Relaxed point defects in C4H4O3N2 (P212121)

Each is one defect in a periodic cell, named by the atoms that it adds and removes. Nearby atoms may have rearranged, and its site needn't be the most stable one. Unless it was free, the lattice is the bulk crystal's, which may come from another functional.

C in place of one H atom (C33H31N16O24, charge +3), loosely relaxed in r2SCAN+rVV10:
104
Lattice="4.7803 -7.0096 0 -4.7803 -7.0096 0 0 0 -14.4789" pbc="T T T"
O 0.984 -4.071 -14.305
O 1.018 -10.935 -14.173
H -1.159 -2.236 -14.189
H -1.411 -9.304 -14.143
C 0.211 -4.475 -13.438
C 0.266 -11.372 -13.31
C -1.211 -9.377 -13.072
O 0.857 -6.822 -13.132
C -1.084 -2.368 -13.108
O -3.682 -6.649 -12.874
N -0.802 -10.736 -12.757
H -0.412 -8.686 -12.793
C 0.143 -5.887 -12.827
N -0.769 -3.762 -12.837
C 0.301 -12.773 -12.653
H -0.289 -1.728 -12.714
H 2.751 -9.134 -12.625
H -2.117 -9.145 -12.514
C -1.492 -4.582 -11.952
C -1.5 -11.598 -11.902
N -0.883 -5.826 -11.928
N -0.787 -12.778 -11.816
H -1.294 -6.598 -11.385
O 2.216 -4.352 -11.358
H 3.591 -6.57 -11.316
O -2.487 -4.255 -11.337
H 1.303 -10.074 -10.373
O 2.503 -7.743 -10.439
H 1.431 -3.086 -10.4
O -2.152 -7.749 -10.316
N 0.978 -2.312 -9.895
N 0.896 -9.301 -9.836
C -3.21 -8.076 -9.802
C 1.534 -8.076 -9.781
H -2.845 -5.586 -9.253
H 0.179 -12.282 -9.136
C -0.154 -2.393 -9.128
N -4.016 -7.276 -8.989
H 2.17 -5.688 -9.032
O -0.904 -3.334 -8.969
C -0.138 -9.368 -8.943
N 0.861 -7.285 -8.835
H 0.461 -5.231 -8.79
O -0.9 -10.281 -8.709
C -3.769 -5.863 -8.746
C 1.253 -5.924 -8.495
C -0.276 -1 -8.477
C -0.141 -7.988 -8.252
O 3.662 -7.658 -7.67
H -3.681 -5.68 -7.675
O -0.89 -7.608 -7.353
H 1.431 -5.871 -7.42
H -1.082 -4.73 -7.22
O 1.608 -3.065 -6.971
O 1.411 -9.974 -6.705
H -0.946 -11.508 -6.57
C -2.538 -9.387 -6.239
C -1.111 -4.725 -6.131
C 2.353 -9.611 -6.039
O -3.633 -7.173 -5.999
H -1.963 -5.334 -5.812
C -2.786 -7.973 -5.737
H -0.163 -5.093 -5.734
N -1.324 -3.361 -5.674
C -0.983 -11.268 -5.505
N -1.415 -9.873 -5.408
C 2.499 -8.295 -5.262
O 1.685 -7.392 -5.167
H 0.009 -11.379 -5.074
H 3.063 -4.896 -5.001
C -0.548 -2.665 -4.78
N -1.818 -7.794 -4.708
C -1.097 -8.905 -4.595
N 3.663 -8.438 -4.56
H -1.525 -6.867 -4.429
O 0.49 -3.053 -4.231
H 4.041 -7.737 -3.914
O -0.184 -9.097 -3.57
O 0.104 -6.876 -3.162
H 0.908 -4.184 -3.14
H 0.473 -11.004 -2.859
C 0.305 -8.146 -2.833
O 4.243 -6.389 -2.837
N 1.062 -11.756 -2.529
N 1.276 -4.899 -2.459
C 0.525 -13.023 -2.356
C 0.931 -6.148 -2.356
H 2.061 -8.986 -1.894
C -2.496 -4.618 -1.921
O -1.745 -3.66 -1.938
C 1.198 -8.309 -1.669
H 0.336 -1.526 -1.728
O -1.629 -10.81 -1.573
N -3.351 -6.765 -1.633
C 2.394 -4.729 -1.559
H -2.682 -8.744 -1.544
N 1.564 -6.914 -1.483
C -2.234 -6.023 -1.336
C -3.549 -8.155 -1.236
H 0.688 -8.771 -0.791
O -1.204 -6.425 -0.827
C 2.573 -6.106 -0.844
H -3.656 -8.198 -0.152
O 3.419 -6.473 -0.092

O in place of one C atom (C31H32N16O25, charge +2), loosely relaxed in r2SCAN+rVV10:
104
Lattice="4.7805 -7.009 0 -4.7805 -7.009 0 0 0 -14.4786" pbc="T T T"
H -1.278 -2.561 -14.459
C -0.447 -11.565 -14.171
O 0.947 -4.185 -14.085
H -1.056 -9.081 -14.019
C -1.412 -2.584 -13.379
C 0.089 -4.573 -13.315
N -1.091 -10.977 -13.119
H 2.326 -9.43 -13.108
C -1.015 -9.5 -13.015
N -1.027 -3.897 -12.906
H -0.783 -1.825 -12.9
O 0.881 -6.797 -12.573
C 0.039 -5.916 -12.555
H -0.088 -9.212 -12.51
H -1.874 -9.17 -12.432
O -0.084 -13.221 -12.311
C 3.067 -4.678 -12.109
O -4.305 -7.33 -11.993
C -1.792 -4.678 -12.045
N 3.535 -5.975 -11.761
N -1.119 -5.867 -11.836
O -2.878 -4.375 -11.575
O 2.189 -4.239 -11.389
H -1.495 -6.605 -11.213
H 2.842 -7.077 -10.83
O 2.585 -8.014 -10.523
H 1.338 -10.19 -10.402
H 1.464 -3.108 -10.277
O -2.05 -7.843 -10.237
N 0.965 -9.422 -9.825
C 1.548 -8.208 -9.8
C -3.092 -8.133 -9.65
N 1.059 -2.34 -9.743
H 2.238 -5.734 -9.05
H 0.496 -5.306 -9.072
C -0.137 -9.457 -8.987
N 0.91 -7.361 -8.97
O -0.918 -3.263 -8.956
C -0.098 -2.371 -9.016
H 0.491 -12.278 -8.876
O -0.927 -10.357 -8.851
H -2.549 -5.685 -8.932
N -3.84 -7.314 -8.824
C 1.253 -5.974 -8.652
C -3.513 -5.933 -8.489
C -0.171 -0.976 -8.362
C -0.153 -8.05 -8.349
O 3.725 -7.541 -7.658
H 1.272 -5.879 -7.566
O -0.91 -7.591 -7.536
H -3.46 -5.837 -7.406
H -1.102 -11.689 -6.988
H -1.051 -4.65 -7.005
O 1.428 -9.935 -6.925
O 1.389 -2.937 -6.876
C -2.571 -9.534 -6.081
C 2.237 -9.516 -6.121
C -1.169 -11.603 -5.905
C -1.127 -4.565 -5.921
N -1.498 -10.225 -5.562
O 1.479 -7.219 -5.62
H -1.899 -5.245 -5.551
N -1.479 -3.192 -5.585
H -0.212 -11.859 -5.454
C 2.267 -8.125 -5.462
O -3.302 -7.228 -5.534
H 2.828 -5.261 -5.535
H -0.165 -4.798 -5.466
C -2.519 -8.146 -5.404
C -0.768 -9.415 -4.705
C -0.771 -2.365 -4.724
N -1.407 -8.197 -4.606
N 3.363 -8.16 -4.643
O 0.266 -9.705 -4.114
H -0.974 -7.421 -4.11
H 3.764 -7.375 -4.122
O 0.259 -2.637 -4.119
H 1.098 -11.017 -3.468
H 0.991 -3.825 -3.343
O 0.075 -6.333 -3.1
O -0.348 -13.148 -3.019
N -3.252 -4.789 -2.938
N 1.487 -4.528 -2.742
C -3.989 -5.909 -2.632
C 1.004 -5.792 -2.561
C -2.159 -4.7 -2.115
O -1.387 -3.771 -1.995
C 2.5 -4.265 -1.872
O -1.624 -10.27 -1.705
N -3.267 -6.697 -1.742
H 0.107 -1.209 -1.662
H 2.423 -8.439 -1.569
H 0.666 -8.147 -1.611
N 1.818 -6.437 -1.538
H -3.001 -8.717 -1.329
C -2.153 -6.021 -1.313
C -3.746 -7.941 -1.162
C 1.609 -7.83 -1.164
C 2.672 -5.557 -1.088
O -1.369 -6.374 -0.451
O 0.576 -11.278 -0.218
O 3.55 -5.755 -0.155
H 1.561 -7.886 -0.078
H -3.9 -7.814 -0.087
